Relaxed structures from a DFT study of a Ga dangling bond (backed by three N) near the interface of Si3N4 on the polar faces of GaN

They can include metastable forms and reference structures, such as a clean host or a free molecule. Learned potentials proposed many of the starting structures, and made any amorphous part.

A periodic cell (Ga150H41N292Si100, charge +1), relaxed in HSE06:
583
Lattice="11.0371 11.4701 0 -11.9201 11.4701 0 -0.2932 -0.2245 23.9293" pbc="T T T"
H -4.239 10.303 0.026
H 7.237 10.298 0.022
N -1.759 12.703 0.444
N 9.721 12.702 0.445
N 0.029 6.631 0.54
N -0.411 18.1 0.538
N -2.294 4.406 0.683
N -2.735 15.876 0.684
N 0.763 3.567 0.837
N 2.166 8.857 0.838
N -0.94 9.637 0.79
N -7.174 11.089 0.779
N 4.304 11.088 0.775
N -4.926 13.436 0.826
N 6.553 13.435 0.816
N -8.08 14.184 0.842
N 3.399 14.185 0.836
N 0.322 15.037 0.833
N -5.788 16.451 0.765
N 5.691 16.452 0.761
N 1.725 20.329 0.841
N -1.381 21.106 0.79
N 3.055 5.776 0.89
N -3.173 7.358 0.929
N -6.213 8.079 0.901
N 5.264 8.078 0.901
N -10.233 11.903 0.869
N 1.245 11.903 0.86
N 2.615 17.247 0.884
N -3.615 18.827 0.928
N -4.062 10.403 1.013
N 7.416 10.401 1.009
Ga 8.298 13.971 1.25
Ga -2.247 10.973 1.317
Ga 9.229 10.971 1.314
Ga -3.179 13.97 1.252
Ga -1.786 19.309 1.348
Ga 0.402 1.682 1.361
Ga -0.528 4.877 1.413
Ga 4.753 6.262 1.418
Ga 1.78 7.03 1.367
Ga -1.344 7.841 1.351
Ga 0.84 10.183 1.394
Ga 6.088 11.74 1.448
Ga -0.037 13.152 1.359
Ga -6.229 14.645 1.413
Ga 5.25 14.644 1.407
Ga -0.967 16.345 1.413
Ga 4.313 17.731 1.415
Ga 1.339 18.499 1.365
Ga 0.398 21.652 1.396
Ga 2.582 4.082 1.469
Ga -3.633 5.562 1.456
Ga -7.561 9.338 1.496
Ga 3.917 9.339 1.493
Ga -5.39 11.74 1.453
Ga -8.542 12.372 1.457
Ga 2.935 12.372 1.451
Ga 2.142 15.552 1.464
Ga -4.073 17.032 1.457
Ga -4.478 8.614 1.562
Ga 6.999 8.614 1.562
N 0.353 1.742 3.343
N -0.513 4.833 3.337
N -1.373 7.846 3.314
N -2.259 10.938 3.299
N 9.217 10.937 3.296
N -0.088 13.212 3.338
N -3.122 13.975 3.273
N 8.355 13.976 3.27
N -0.954 16.302 3.336
N -1.816 19.314 3.312
N 2.569 3.998 3.415
N -3.604 5.549 3.378
N 4.816 6.316 3.39
N 1.69 7.089 3.355
N -7.569 9.364 3.418
N 3.909 9.363 3.413
N 0.813 10.122 3.367
N -5.388 11.664 3.41
N 6.09 11.664 3.402
N -8.444 12.417 3.414
N 3.034 12.417 3.404
N -6.269 14.731 3.377
N 5.211 14.731 3.369
N 2.127 15.469 3.407
N -4.046 17.018 3.379
N 4.374 17.786 3.387
N 1.248 18.558 3.353
N 0.371 21.592 3.371
N -4.475 8.611 3.466
N 7.002 8.611 3.466
Ga 0.799 3.511 3.994
Ga -2.269 4.267 3.978
Ga 3.023 5.807 3.978
Ga -0.053 6.601 4.016
Ga -3.127 7.332 4.016
Ga 2.121 8.861 4.021
Ga -0.949 9.646 3.976
Ga -4.02 10.425 4.006
Ga 7.453 10.426 4.005
Ga -10.239 11.921 3.983
Ga 1.241 11.921 3.982
Ga -1.828 12.706 3.991
Ga 9.645 12.705 3.987
Ga -4.906 13.466 3.952
Ga 6.569 13.465 3.952
Ga -8.02 14.203 4.032
Ga 3.459 14.202 4.026
Ga 0.36 14.979 3.995
Ga -2.708 15.738 3.98
Ga -5.817 16.501 4.02
Ga 5.661 16.498 4.018
Ga 2.582 17.273 3.976
Ga -0.495 18.069 4.014
Ga -3.57 18.803 4.016
Ga 1.679 20.327 4.017
Ga -1.396 21.114 3.971
Ga -6.248 8.08 4.056
Ga 5.228 8.083 4.058
Ga -7.135 11.155 4.06
Ga 4.343 11.156 4.055
N -2.265 4.272 5.933
N 3.021 5.803 5.949
N -0.951 9.644 5.938
N -4.912 13.456 5.931
N 6.563 13.454 5.928
N -2.706 15.743 5.934
N 2.58 17.271 5.945
N -1.4 21.111 5.933
N -1.393 1.219 5.953
N 0.806 3.511 5.954
N -0.067 6.58 5.964
N -3.136 7.341 5.959
N -6.25 8.09 5.992
N 5.225 8.092 5.994
N 2.13 8.872 5.971
N -4.023 10.409 5.96
N 7.451 10.41 5.959
N -7.137 11.156 6.014
N 4.342 11.156 6
N -10.234 11.924 5.971
N 1.246 11.925 5.959
N -1.828 12.69 5.958
N -8.02 14.207 5.993
N 3.459 14.209 5.977
N 0.366 14.978 5.953
N -5.806 16.501 5.965
N 5.674 16.499 5.961
N -0.51 18.049 5.963
N -3.58 18.81 5.959
N 1.687 20.337 5.968
Ga 0.367 1.734 6.604
Ga -2.722 2.491 6.58
Ga 2.571 4.026 6.591
Ga -0.504 4.789 6.588
Ga -3.596 5.55 6.562
Ga 4.782 6.298 6.599
Ga 1.71 7.084 6.591
Ga -1.376 7.875 6.599
Ga -4.473 8.621 6.576
Ga 7.001 8.621 6.576
Ga -7.586 9.357 6.6
Ga 3.893 9.369 6.611
Ga -10.678 10.136 6.599
Ga 0.809 10.149 6.616
Ga -2.261 10.908 6.61
Ga 9.21 10.907 6.606
Ga -5.351 11.677 6.587
Ga 6.116 11.676 6.596
Ga -8.476 12.43 6.621
Ga 3.004 12.432 6.619
Ga -0.06 13.199 6.619
Ga -3.154 13.961 6.582
Ga -6.242 14.713 6.584
Ga 5.23 14.709 6.588
Ga 2.135 15.489 6.595
Ga -0.941 16.254 6.589
Ga -4.036 17.02 6.563
Ga 4.341 17.762 6.595
Ga 1.269 18.546 6.588
Ga -1.821 19.341 6.598
N -2.727 2.496 8.536
N -0.489 4.788 8.543
N -3.601 5.563 8.501
N -6.692 6.28 8.544
N 1.715 7.085 8.536
N -4.483 8.626 8.524
N 6.994 8.622 8.522
N -7.589 9.339 8.546
N -3.161 13.964 8.538
N -6.249 14.706 8.546
N 5.223 14.703 8.541
N -0.93 16.255 8.543
N -4.043 17.029 8.504
N 1.273 18.551 8.533
N 0.37 1.733 8.583
N 2.572 4.019 8.561
N 4.786 6.283 8.55
N -1.371 7.901 8.551
N 3.891 9.352 8.552
N -10.675 10.125 8.575
N 0.816 10.145 8.589
N -2.265 10.905 8.575
N 9.211 10.904 8.571
N -5.361 11.663 8.556
N 6.105 11.661 8.56
N -8.476 12.426 8.62
N 3.004 12.432 8.576
N -0.053 13.195 8.594
N 2.134 15.485 8.556
N -1.817 19.365 8.551
Ga -2.278 4.298 9.126
Ga -0.056 6.599 9.137
Ga -3.144 7.349 9.12
Ga -6.241 8.065 9.137
Ga 5.232 8.08 9.14
Ga -7.125 11.105 9.127
Ga -2.714 15.768 9.128
Ga -0.498 18.063 9.136
Ga -3.591 18.819 9.12
Ga -1.411 1.224 9.189
Ga 0.824 3.516 9.235
Ga -5.351 5.009 9.155
Ga 3.011 5.805 9.2
Ga -9.35 8.846 9.213
Ga 2.133 8.858 9.219
Ga -4.029 10.391 9.192
Ga 7.437 10.393 9.188
Ga 4.318 11.137 9.175
Ga -10.272 11.892 9.208
Ga -1.83 12.695 9.19
Ga -4.92 13.448 9.185
Ga 6.545 13.445 9.185
Ga -8.015 14.247 9.177
Ga 3.454 14.216 9.213
Ga 0.393 14.98 9.238
Ga -5.79 16.49 9.16
Ga 2.571 17.262 9.197
Ga -0.93 9.674 9.28
Ga 1.265 11.908 9.278
Ga -1.389 21.135 9.28
N -3.135 7.374 11.036
N -3.581 18.837 11.036
N -1.423 1.238 11.132
N -2.281 4.336 11.051
N -5.335 4.976 11.107
N 3.005 5.79 11.149
N -0.06 6.629 11.058
N -6.231 8.037 11.076
N 5.244 8.037 11.078
N -7.172 11.061 11.107
N 4.28 11.085 11.112
N -1.856 12.708 11.132
N -2.722 15.805 11.054
N -5.786 16.442 11.117
N 2.565 17.27 11.144
N -0.503 18.1 11.057
N 0.827 3.522 11.235
N -9.336 8.828 11.173
N 2.146 8.826 11.178
N -4.058 10.396 11.171
N 7.427 10.387 11.159
N -10.249 11.87 11.227
N -4.925 13.432 11.156
N 6.549 13.427 11.154
N -8.021 14.21 11.201
N 3.454 14.222 11.169
N 0.389 14.994 11.236
N -0.925 9.736 11.315
N 1.276 11.89 11.259
N -1.372 21.203 11.319
Ga -8.468 12.391 11.407
Ga -2.713 2.562 11.697
Ga -0.525 4.868 11.653
Ga -3.608 5.618 11.716
Ga -6.678 6.237 11.707
Ga 4.795 6.248 11.712
Ga -1.388 7.891 11.733
Ga -4.479 8.578 11.705
Ga 6.996 8.579 11.706
Ga 3.93 9.276 11.748
Ga -5.427 11.644 11.739
Ga 6.033 11.623 11.718
Ga -3.134 14.031 11.698
Ga -0.957 16.331 11.652
Ga -4.047 17.086 11.72
Ga -1.836 19.354 11.733
Ga 0.328 1.719 11.842
Ga 1.672 7.051 11.818
Ga -7.555 9.242 11.753
Ga -0.083 13.177 11.844
Ga -6.233 14.683 11.791
Ga 5.223 14.68 11.774
Ga 1.23 18.51 11.815
Ga 2.583 4.062 11.94
Ga -2.344 10.994 11.855
Ga 9.12 10.995 11.868
Ga 3.049 12.427 11.859
Ga 2.166 15.516 11.923
Ga -10.566 10.071 12.015
Ga 0.931 10.1 12.008
H 0.244 1.496 13.383
H 3.298 12.577 13.443
H -0.235 12.985 13.388
N -2.525 2.947 13.547
N -0.68 5.194 13.586
N -3.392 5.77 13.631
N -6.456 6.089 13.602
N 5.013 6.093 13.607
N -1.483 7.811 13.629
N -4.496 8.275 13.595
N 6.982 8.265 13.594
N 5.67 11.48 13.553
N -5.836 11.576 13.576
N -2.972 14.412 13.551
N -1.12 16.662 13.585
N -3.835 17.231 13.635
N -1.93 19.276 13.628
N 1.4 7.122 13.741
N -7.418 8.67 13.739
N 4.058 8.671 13.742
N 0.951 18.607 13.736
N 2.954 4.262 13.806
N 2.515 15.748 13.798
N -2.9 11.465 13.938
N 8.589 11.465 13.935
N -6.334 14.603 13.904
N 5.139 14.594 13.871
H -0.015 4.532 14.01
N -9.897 9.823 13.953
N 1.566 9.805 13.958
H -0.451 16.001 14.009
Si -2.322 4.569 14.078
H -7.216 9.599 14.134
H 4.263 9.605 14.126
H 6.109 14.847 14.088
H -5.362 14.884 14.09
Si -2.757 16.035 14.081
Si -3.077 7.411 14.152
Si -5.979 7.594 14.195
Si 5.494 7.604 14.198
Si -3.523 18.875 14.154
Si -0.22 6.832 14.266
Si -0.665 18.3 14.266
Si -7.371 16.124 14.376
Si 4.117 16.107 14.362
H 0.459 2.652 14.468
Si 2.383 8.33 14.483
H -2.168 10.959 14.488
H 9.328 10.972 14.485
H 0.028 14.123 14.467
Si 1.941 19.802 14.483
Si -4.52 11.186 14.628
Si 6.965 11.178 14.623
Si 5.173 12.805 14.588
Si -6.21 12.871 14.693
Si -3.037 13.181 14.72
Si 8.405 13.184 14.712
N 0.559 3.396 15.159
N 0.127 14.872 15.153
Si 2.177 3.911 15.282
Si -10.57 10.597 15.255
Si 0.904 10.59 15.254
N -4.598 12.848 15.345
N 6.828 12.843 15.286
Si 1.747 15.383 15.272
N -10.374 12.274 15.503
N 1.097 12.266 15.508
N -2.27 4.319 15.743
N -0.797 10.647 15.677
N -2.701 15.784 15.746
N -1.232 22.121 15.671
N -8.542 14.214 15.848
N 2.935 14.211 15.846
N -1.365 1.834 15.902
N -5.785 7.647 15.904
N 5.696 7.644 15.907
N -3.011 7.856 15.856
N -4.899 10.173 15.92
N 6.594 10.171 15.926
N 4.227 11.936 15.904
N -7.236 11.968 15.918
N -1.784 13.306 15.907
N -3.452 19.319 15.857
N -0.394 6.782 16.013
N -0.83 18.252 16.012
N -7.224 16.31 16.101
N 4.266 16.3 16.091
Si -0.862 3.458 16.174
N -8.672 8.042 16.167
N 2.809 8.034 16.171
Si -1.284 14.931 16.174
Si -0.086 0.806 16.28
Si -0.515 12.27 16.288
Si 2.593 12.648 16.279
Si -8.888 12.657 16.296
H -2.436 5.103 16.358
N 1.945 5.254 16.405
Si -4.442 8.587 16.438
Si 7.04 8.585 16.44
H -2.867 16.568 16.361
N 1.514 16.727 16.401
Si -1.674 7.579 16.899
Si -7.101 7.927 16.9
Si 4.38 7.927 16.903
N -10.185 10.026 16.891
N 1.291 10.016 16.891
Si -6.201 10.866 16.931
Si 5.278 10.864 16.92
Si -2.113 19.047 16.898
Si -7.387 14.822 16.998
Si 4.097 14.809 16.986
H 5.977 13.519 17.069
H -5.472 13.563 17.112
Si 3.434 5.402 17.214
Si 0.487 5.75 17.157
Si 3.007 16.862 17.206
Si 0.058 17.221 17.155
Si -0.359 10.191 17.297
Si -0.801 21.666 17.294
N -7.235 9.58 17.515
N 4.247 9.576 17.52
N -0.409 4.211 17.614
Si -8.966 9.161 17.601
Si 2.514 9.159 17.6
N -0.84 15.685 17.614
N -6.229 13.844 17.736
N 5.249 13.822 17.72
H -4.665 6.051 17.843
H -5.104 17.516 17.844
N -1.177 8.911 17.935
N -9.333 12.832 17.931
N 2.154 12.827 17.922
N -1.616 20.383 17.93
N -0.137 0.313 17.998
N -0.573 11.778 18.005
N -2.076 6.428 18.091
N 4.061 6.702 18.108
N -4.398 8.775 18.149
N -2.515 17.897 18.09
N 3.623 18.171 18.1
N 3.489 4.007 18.208
N 7.086 8.767 18.152
N -5.079 11.593 18.179
N 6.405 11.588 18.174
N 3.061 15.472 18.203
H -9.876 12.089 18.342
H 1.613 12.085 18.337
N 0.604 6.747 18.587
N 0.166 18.221 18.585
H -3.182 13.615 18.704
H 8.297 13.613 18.692
Si -3.547 5.99 18.799
Si -3.985 17.459 18.8
Si -4.109 10.365 18.881
Si 7.371 10.36 18.877
Si 2.24 14.197 18.94
Si -9.242 14.2 18.95
N -1.821 2.208 19.117
Si -1.414 3.89 19.053
N -2.256 13.679 19.114
Si -1.85 15.36 19.051
Si -6.025 12.75 19.166
Si 5.461 12.746 19.154
N -3.119 4.426 19.342
N -9.364 8.846 19.332
N 2.113 8.844 19.332
N -3.558 15.894 19.343
Si -1.108 0.684 19.419
Si -0.908 6.512 19.378
Si -1.546 12.154 19.419
Si -1.347 17.983 19.375
N -2.497 10.675 19.493
N 8.983 10.673 19.491
Si -1.368 9.297 19.636
Si -1.809 20.766 19.633
Si -4.974 8.126 19.716
Si 6.508 8.123 19.718
Si 4.28 6.277 19.829
Si 3.839 17.746 19.823
Si 1.605 7.265 19.937
Si 1.165 18.735 19.936
N 1.313 3.03 19.978
N -6.94 11.396 19.956
N 4.542 11.397 19.953
N 0.87 14.499 19.969
N -0.542 4.977 20.076
N -8.081 13.752 20.11
N 3.388 13.755 20.113
N -0.98 16.448 20.075
N -3.978 6.861 20.246
N -6.491 16.37 20.179
N 4.989 16.372 20.177
N -4.417 18.327 20.248
N 2.567 5.861 20.272
N -1.582 7.774 20.317
N -6.58 7.926 20.267
N 4.901 7.924 20.271
N -4.834 9.753 20.317
N 6.646 9.752 20.316
N 2.127 17.331 20.268
N -2.021 19.244 20.314
Si -4.364 4.044 20.439
N -5.512 13.947 20.374
N 5.963 13.948 20.364
Si -4.804 15.516 20.442
N -9.777 11.79 20.505
N 1.703 11.788 20.501
Si 1.131 4.659 20.617
N -0.022 9.889 20.583
Si -9.756 10.063 20.574
Si 1.723 10.062 20.573
Si 0.692 16.127 20.613
N -0.463 21.36 20.578
Si -6.693 9.736 20.803
Si 4.788 9.738 20.8
Si -8.143 12.195 20.804
Si 3.337 12.196 20.799
Si -7.016 14.83 20.764
Si 4.46 14.831 20.757
N -0.483 0.934 21.137
Si 1.135 1.599 21.058
H -0.38 10.7 21.1
N -0.924 12.404 21.137
Si 0.696 13.069 21.052
H -0.822 22.171 21.097
Si -2.785 7.371 21.469
N 0.696 7.36 21.547
H 0.151 8.22 21.497
Si -3.224 18.841 21.468
N 0.257 18.831 21.546
H -0.29 19.689 21.495
N -8.335 9.887 21.668
N 3.145 9.886 21.665
Si -4.212 10.09 21.916
Si 7.268 10.089 21.915
N -4.113 4.301 22.175
N -3.545 11.746 22.15
N 7.934 11.746 22.151
N -4.555 15.773 22.178
N 0.775 4.828 22.325
N -3.277 8.739 22.323
N 8.204 8.739 22.322
N 0.336 16.298 22.321
N -1.932 6.024 22.36
N -5.945 10.146 22.401
N 5.536 10.146 22.399
N -7.402 15.099 22.418
N 4.078 15.099 22.413
N -2.372 17.494 22.359
Si -1.668 1.255 22.505
N 1.678 2.299 22.543
N -1.354 3.03 22.525
H -4.35 12.294 22.471
H 7.13 12.289 22.481
N -7.844 12.406 22.478
N 3.636 12.405 22.474
Si -2.109 12.725 22.504
N 1.238 13.77 22.537
N -1.796 14.5 22.524
H -5.99 6.115 22.564
H 5.488 6.114 22.567
Si -0.167 6.233 22.643
Si -0.607 17.702 22.641
Si -2.507 4.394 22.838
Si -2.948 15.865 22.839
Si -6.133 16.188 22.943
Si 5.346 16.188 22.939
Si 0.381 3.351 23.044
Si -7.422 10.826 22.958
Si 4.057 10.826 22.954
Si 2.988 13.872 23.044
Si -0.059 14.82 23.04
Si -8.492 13.872 23.051
H 1.928 8.635 23.747
H -1.302 9.396 23.701
H -1.742 20.866 23.701
H -3.516 7.292 23.849
H -6.466 7.908 23.813
H 5.011 7.906 23.812
H -3.959 18.761 23.848
H 1.487 20.107 23.75
